Relaxed structures: P21/c SrBiO3(010) on F-43m BAs(110)

1 cell of SrBiO3(010) on 3 of BAs(110), with [100] along [1-1-2]; the film is strained by −1.4% and −2.3% in the plane and +1.6% along its normal. The learned potential PET-MAD placed the film on the substrate, for up to three pairs of terminations. DFT then relaxed up to 6 Å on each side of the interface, with the rest of the substrate held and the rest of the film rigid, and the same atoms of each slab alone.

The interface (42 As, 42 B, 16 Bi, 48 O and 16 Sr atoms), relaxed in r2SCAN+rVV10:
164
Lattice="3.3803 4.7805 0 -6.7606 4.7805 0 0 0 61.44" pbc="T T F"
As -0.003 1.116 6.82
As -3.384 5.897 6.82
As -0.003 5.897 6.82
B -1.693 2.119 7.347
B -5.073 6.899 7.347
B -1.693 6.899 7.347
B -3.381 4.776 8.646
B -0.001 4.776 8.646
B -3.381 9.556 8.646
As -5.071 3.611 8.662
As -1.69 3.611 8.662
As 1.69 3.611 8.662
As 0.003 1.188 10.348
As -3.378 5.969 10.348
As 0.003 5.969 10.348
B -1.688 2.383 10.364
B -5.068 7.164 10.364
B -1.688 7.164 10.364
B 0 0 12.04
As -5.07 3.585 12.04
As -1.69 3.585 12.04
As 1.69 3.585 12.04
B -3.38 4.78 12.04
B 0 4.78 12.04
As 0 1.195 13.73
B -1.69 2.39 13.73
B 1.69 2.39 13.73
As -3.38 5.976 13.73
As 0 5.976 13.73
B -1.69 7.171 13.73
B 0 0 15.42
As -5.07 3.585 15.42
As -1.69 3.585 15.42
As 1.69 3.585 15.42
B -3.38 4.78 15.42
B 0 4.78 15.42
As 0 1.195 17.11
B -1.69 2.39 17.11
B 1.69 2.39 17.11
As -3.38 5.976 17.11
As 0 5.976 17.11
B -1.69 7.171 17.11
B 0 0 18.8
As -5.07 3.585 18.8
As -1.69 3.585 18.8
As 1.69 3.585 18.8
B -3.38 4.78 18.8
B 0 4.78 18.8
As 0 1.195 20.49
B -1.69 2.39 20.49
B 1.69 2.39 20.49
As -3.38 5.976 20.49
As 0 5.976 20.49
B -1.69 7.171 20.49
B 0 0 22.181
As -5.07 3.585 22.181
As -1.69 3.585 22.181
As 1.69 3.585 22.181
B -3.38 4.78 22.181
B 0 4.78 22.181
As 0 1.195 23.871
B -1.69 2.39 23.871
B 1.69 2.39 23.871
As -3.38 5.976 23.871
As 0 5.976 23.871
B -1.69 7.171 23.871
As -1.691 3.577 25.548
As 1.69 3.595 25.534
B -0.002 4.767 25.544
As -5.066 3.584 25.574
B -6.753 4.784 25.585
B -3.378 4.777 25.56
B -1.687 2.364 27.222
B 1.685 2.424 27.249
As 0.005 5.964 27.2
As -0.004 1.196 27.282
As -3.384 6.026 27.262
B -1.673 7.175 27.285
B -3.389 4.508 28.572
As 1.678 3.757 28.79
As -1.729 3.478 28.947
B -0.106 4.814 29.056
As -1.667 8.297 29.066
B -6.7 4.836 29.233
O -0.15 5.633 30.11
O 0.055 0.746 30.401
Sr -1.977 1.743 31.679
Bi -2.094 5.418 31.704
Bi 1.28 2.984 31.806
O -0.784 3.719 32.242
Sr -5.442 4.199 32.22
O -3.523 7.08 32.244
O -0.803 6.646 32.806
O 1.818 4.611 33.159
O 0.79 1.64 33.503
O -3.093 4.637 33.562
Sr -0.443 4.237 34.557
O -2.509 8.55 34.663
Bi -0.462 0.544 34.896
Bi -3.797 2.976 34.865
Sr -3.856 6.504 35.026
O -1.69 2.192 35.108
O 1.582 4.183 36.033
O -1.137 5.947 36.179
O 0.555 1.163 36.626
O -3.486 4.181 36.775
Sr -2.21 1.687 37.615
O -3.406 6.984 37.676
Bi 1.224 2.947 37.959
Bi -2.156 5.34 37.957
O -0.909 3.696 38.241
Sr -5.481 4.208 38.299
O -0.824 6.499 39.136
O 1.894 4.728 39.286
O -3.181 4.735 39.736
O 0.863 1.718 39.883
Sr -0.413 4.21 40.725
O -2.596 8.477 40.783
Bi -0.467 0.558 41.065
Bi -3.848 2.951 41.064
O -1.716 2.202 41.345
Sr -3.902 6.471 41.405
O 1.582 4.183 42.249
O -1.137 5.947 42.395
O 0.555 1.163 42.842
O -3.486 4.181 42.991
Sr -2.21 1.687 43.831
O -3.406 6.984 43.892
Bi 1.224 2.947 44.175
Bi -2.156 5.34 44.173
O -0.909 3.696 44.457
Sr -5.481 4.208 44.515
O -0.824 6.499 45.352
O 1.894 4.728 45.502
O -3.181 4.735 45.952
O 0.863 1.718 46.099
Sr -0.413 4.21 46.941
O -2.596 8.477 46.999
Bi -0.467 0.558 47.281
Bi -3.848 2.951 47.28
O -1.716 2.202 47.56
Sr -3.902 6.471 47.621
O 1.582 4.183 48.465
O -1.137 5.947 48.611
O 0.555 1.163 49.057
O -3.486 4.181 49.207
O -3.432 7.036 49.973
Sr -2.192 1.806 50.178
Bi 1.282 3.042 50.377
Bi -2.195 5.397 50.353
O -0.8 3.894 50.709
Sr -5.484 4.196 50.696
O -0.987 6.756 51.43
O 2.307 4.74 51.457
O -3.301 4.788 52.031
O -2.081 2.078 52.794
O 0.735 2.012 53.207
O -2.47 8.472 53.213
Sr -0.819 4.082 53.308
Bi -3.919 2.86 53.4
Bi -0.666 0.522 53.473
Sr -3.662 6.28 53.958
O -1.26 6.111 54.439
O -3.029 4.084 54.7

The strained slab of P21/c SrBiO3(010) alone (16 Bi, 48 O and 16 Sr atoms), relaxed in r2SCAN+rVV10:
80
Lattice="3.3803 4.7805 0 -6.7606 4.7805 0 0 0 38.4" pbc="T T F"
O 2.061 4.051 7.112
O 0.454 1.301 7.377
Sr -1.959 1.467 7.851
Bi 1.163 2.838 8.411
Bi -2.345 5.277 8.358
Sr -2.498 8.835 8.534
O -0.773 3.668 8.589
O -0.932 6.756 8.622
O -3.763 6.828 9.027
O 1.783 4.748 9.787
O 0.7 1.944 10.379
O -2.76 4.706 10.364
Sr -0.404 4.171 11.121
O -2.477 8.649 11.118
Bi -0.497 0.59 11.47
Bi -3.778 3.011 11.453
Sr -3.883 6.56 11.643
O -1.731 2.24 11.85
O 1.589 4.159 12.613
O -1.13 5.923 12.758
O 0.562 1.139 13.205
O -3.479 4.157 13.354
Sr -2.203 1.663 14.194
O -3.399 6.96 14.256
Bi 1.231 2.923 14.538
Bi -2.149 5.315 14.537
O -0.902 3.671 14.821
Sr -5.474 4.184 14.878
O -0.817 6.475 15.715
O 1.901 4.704 15.866
O -3.174 4.711 16.315
O 0.87 1.694 16.463
Sr -0.406 4.186 17.304
O -2.589 8.452 17.363
Bi -0.46 0.534 17.644
Bi -3.841 2.926 17.643
O -1.709 2.178 17.924
Sr -3.895 6.447 17.985
O 1.589 4.159 18.829
O -1.13 5.923 18.974
O 0.562 1.139 19.421
O -3.479 4.157 19.57
Sr -2.203 1.663 20.41
O -3.399 6.96 20.472
Bi 1.231 2.923 20.754
Bi -2.149 5.315 20.753
O -0.902 3.671 21.037
Sr -5.474 4.184 21.094
O -0.817 6.475 21.931
O 1.901 4.704 22.082
O -3.174 4.711 22.531
O 0.87 1.694 22.679
Sr -0.406 4.186 23.52
O -2.589 8.452 23.578
Bi -0.46 0.534 23.86
Bi -3.841 2.926 23.859
O -1.709 2.178 24.14
Sr -3.895 6.447 24.201
O 1.589 4.159 25.045
O -1.13 5.923 25.191
O 0.562 1.139 25.637
O -3.479 4.157 25.786
O -3.425 7.012 26.553
Sr -2.185 1.782 26.758
Bi -2.188 5.372 26.932
Bi 1.289 3.017 26.957
O -0.793 3.869 27.288
Sr -5.477 4.171 27.275
O 2.314 4.716 28.036
O -0.98 6.732 28.009
O -3.294 4.763 28.611
O -2.074 2.054 29.374
O 0.742 1.987 29.786
O -2.463 8.448 29.792
Sr -0.812 4.058 29.887
Bi -3.912 2.835 29.98
Bi -0.659 0.497 30.052
Sr -3.655 6.256 30.538
O -1.253 6.087 31.018
O -3.022 4.06 31.279

The interface (42 As, 42 B, 16 Bi, 48 O and 16 Sr atoms), relaxed in r2SCAN+rVV10:
164
Lattice="3.3803 4.7805 0 -6.7606 4.7805 0 0 0 60.48" pbc="T T F"
As -0.003 1.116 6.512
As -3.384 5.897 6.512
As -0.003 5.897 6.512
B -1.693 2.119 7.039
B -5.073 6.899 7.039
B -1.693 6.899 7.039
B -3.381 4.776 8.338
B -0.001 4.776 8.338
B -3.381 9.556 8.338
As -5.071 3.611 8.354
As -1.69 3.611 8.354
As 1.69 3.611 8.354
As 0.003 1.188 10.04
As -3.378 5.969 10.04
As 0.003 5.969 10.04
B -1.688 2.383 10.057
B -5.068 7.164 10.057
B -1.688 7.164 10.057
B 0 0 11.732
As -5.07 3.585 11.732
As -1.69 3.585 11.732
As 1.69 3.585 11.732
B -3.38 4.78 11.732
B 0 4.78 11.732
As 0 1.195 13.422
B -1.69 2.39 13.422
B 1.69 2.39 13.422
As -3.38 5.976 13.422
As 0 5.976 13.422
B -1.69 7.171 13.422
B 0 0 15.112
As -5.07 3.585 15.112
As -1.69 3.585 15.112
As 1.69 3.585 15.112
B -3.38 4.78 15.112
B 0 4.78 15.112
As 0 1.195 16.803
B -1.69 2.39 16.803
B 1.69 2.39 16.803
As -3.38 5.976 16.803
As 0 5.976 16.803
B -1.69 7.171 16.803
B 0 0 18.493
As -5.07 3.585 18.493
As -1.69 3.585 18.493
As 1.69 3.585 18.493
B -3.38 4.78 18.493
B 0 4.78 18.493
As 0 1.195 20.183
B -1.69 2.39 20.183
B 1.69 2.39 20.183
As -3.38 5.976 20.183
As 0 5.976 20.183
B -1.69 7.171 20.183
B 0 0 21.873
As -5.07 3.585 21.873
As -1.69 3.585 21.873
As 1.69 3.585 21.873
B -3.38 4.78 21.873
B 0 4.78 21.873
As 0 1.195 23.563
B -1.69 2.39 23.563
B 1.69 2.39 23.563
As -3.38 5.976 23.563
As 0 5.976 23.563
B -1.69 7.171 23.563
As -1.686 3.575 25.244
As 1.695 3.595 25.226
B -3.371 4.773 25.246
B 0.002 4.769 25.248
As -5.061 3.584 25.26
B -6.749 4.782 25.275
B -1.674 2.363 26.92
B 1.696 2.413 26.926
As -3.369 6.026 26.94
As 0.01 5.96 26.919
As 0.006 1.194 26.973
B -1.662 7.178 26.965
B -3.362 4.509 28.244
As 1.707 3.722 28.478
As -1.705 3.475 28.648
As -1.646 8.31 28.732
B -0.033 4.811 28.786
B -6.702 4.85 28.889
O -0.02 5.56 29.893
O 0.005 0.736 30.086
Bi 1.116 2.655 31.327
Bi -2.096 5.032 31.357
O -3.648 6.666 31.674
Sr 1.268 6.274 31.767
Sr -2.301 8.627 31.759
O -0.745 3.444 32.064
O -3.432 3.918 32.632
O 0.68 1.182 32.859
O -1.184 5.978 33.047
O 1.814 4.081 33.079
Sr -3.837 6.231 34.131
O -1.746 1.934 34.331
Bi -0.434 0.378 34.546
Bi -3.777 2.733 34.542
Sr -0.368 3.981 34.575
O -2.542 8.302 34.606
O 0.922 1.485 35.673
O -3.12 4.501 35.819
O 1.949 4.504 36.265
O -0.77 6.267 36.415
O -0.85 3.464 37.316
Sr -5.426 3.98 37.255
Bi 1.281 2.721 37.599
Bi -2.1 5.109 37.597
Sr 1.224 6.24 37.939
O -3.347 6.753 37.881
O -3.432 3.949 38.776
O 0.61 0.94 38.926
O -1.075 5.713 39.375
O 1.641 3.95 39.523
O -1.66 1.972 40.423
Sr -3.844 6.238 40.365
Bi -0.409 0.329 40.704
Bi -3.789 2.717 40.704
Sr -0.354 3.977 41.045
O -2.54 8.246 40.984
O 0.922 1.485 41.889
O -3.12 4.501 42.035
O 1.949 4.504 42.481
O -0.77 6.267 42.631
O -0.85 3.464 43.532
Sr -5.426 3.98 43.471
Bi 1.281 2.721 43.815
Bi -2.1 5.109 43.813
O -3.347 6.753 44.097
Sr 1.224 6.24 44.155
O -3.432 3.949 44.992
O 0.61 0.94 45.142
O -1.075 5.713 45.591
O 1.641 3.95 45.739
O -1.66 1.972 46.639
Sr -3.844 6.238 46.581
Bi -0.409 0.329 46.92
Bi -3.789 2.717 46.92
O -2.54 8.246 47.2
Sr -0.354 3.977 47.261
O 0.922 1.485 48.105
O -3.12 4.501 48.251
O 1.949 4.504 48.697
O -0.77 6.267 48.847
O -0.873 3.397 49.689
Sr -5.388 3.887 49.661
Bi 1.295 2.713 49.999
Bi -2.088 5.062 50.046
O -3.376 6.685 50.331
Sr 1.175 6.226 50.382
O 0.552 0.895 51.098
O -3.445 3.8 51.25
O -0.999 5.645 51.684
O 1.792 3.97 52.051
O -1.69 1.936 52.846
Sr -3.653 6.409 52.908
Bi -0.189 0.488 52.956
Bi -3.651 2.962 53.275
Sr -0.348 3.981 53.398
O -2.4 8.437 53.459
O 0.894 1.854 53.98
O -2.625 4.54 54.045

The strained slab of P21/c SrBiO3(010) alone (16 Bi, 48 O and 16 Sr atoms), relaxed in r2SCAN+rVV10:
80
Lattice="3.3803 4.7805 0 -6.7606 4.7805 0 0 0 38.4" pbc="T T F"
O 2.467 4.509 7.411
O -0.762 6.593 7.478
O -0.68 3.609 8.038
Sr -5.386 3.956 8.046
Bi 1.455 2.922 8.181
Bi -1.848 5.237 8.498
Sr -1.935 1.584 8.573
O -3.326 6.721 8.642
O -3.254 3.963 9.397
O -6.041 5.612 9.776
O 1.656 3.772 10.2
O -1.094 5.652 10.353
O -1.654 1.877 11.13
Sr -3.861 6.186 11.072
Bi 3.019 5.027 11.417
Bi -3.751 2.676 11.467
Sr -0.285 3.853 11.792
O -2.539 8.135 11.779
O 0.957 1.453 12.615
O -3.085 4.469 12.76
O 1.984 4.472 13.207
O -0.736 6.235 13.356
Sr -5.392 3.948 14.196
O -0.816 3.432 14.258
Bi 1.315 2.689 14.54
Bi -2.066 5.077 14.539
O -3.313 6.721 14.823
Sr 1.259 6.208 14.88
O -3.398 3.917 15.717
O -6.116 5.688 15.868
O -1.041 5.681 16.317
O 1.676 3.918 16.465
Sr -3.809 6.206 17.306
O -1.626 1.94 17.364
Bi -0.375 0.297 17.646
Bi -3.755 2.685 17.645
O -2.506 8.214 17.926
Sr -0.32 3.945 17.987
O 0.957 1.453 18.831
O -3.085 4.469 18.976
O 1.984 4.472 19.423
O -0.736 6.235 19.572
Sr -5.392 3.948 20.412
O -0.816 3.432 20.474
Bi 1.315 2.689 20.756
Bi -2.066 5.077 20.755
O -3.313 6.721 21.039
Sr 1.259 6.208 21.096
O -3.398 3.917 21.933
O -6.116 5.688 22.084
O -1.041 5.681 22.533
O 1.676 3.918 22.68
Sr -3.809 6.206 23.522
O -1.626 1.94 23.58
Bi -0.375 0.297 23.862
Bi -3.755 2.685 23.861
O -2.506 8.214 24.142
Sr -0.32 3.945 24.203
O 0.957 1.453 25.047
O -3.085 4.469 25.192
O 1.984 4.472 25.639
O -0.736 6.235 25.788
O -0.838 3.365 26.63
Sr -5.354 3.855 26.602
Bi 1.329 2.681 26.941
Bi -2.053 5.03 26.987
Sr 1.209 6.194 27.324
O -3.341 6.653 27.273
O 0.587 0.863 28.04
O -3.41 3.768 28.191
O -0.965 5.613 28.625
O 1.827 3.938 28.992
O -1.656 1.904 29.788
Sr -3.619 6.377 29.849
Bi -0.155 0.456 29.898
Bi -3.617 2.93 30.216
Sr -0.313 3.949 30.339
O -2.365 8.404 30.4
O 0.928 1.822 30.922
O -2.59 4.508 30.986
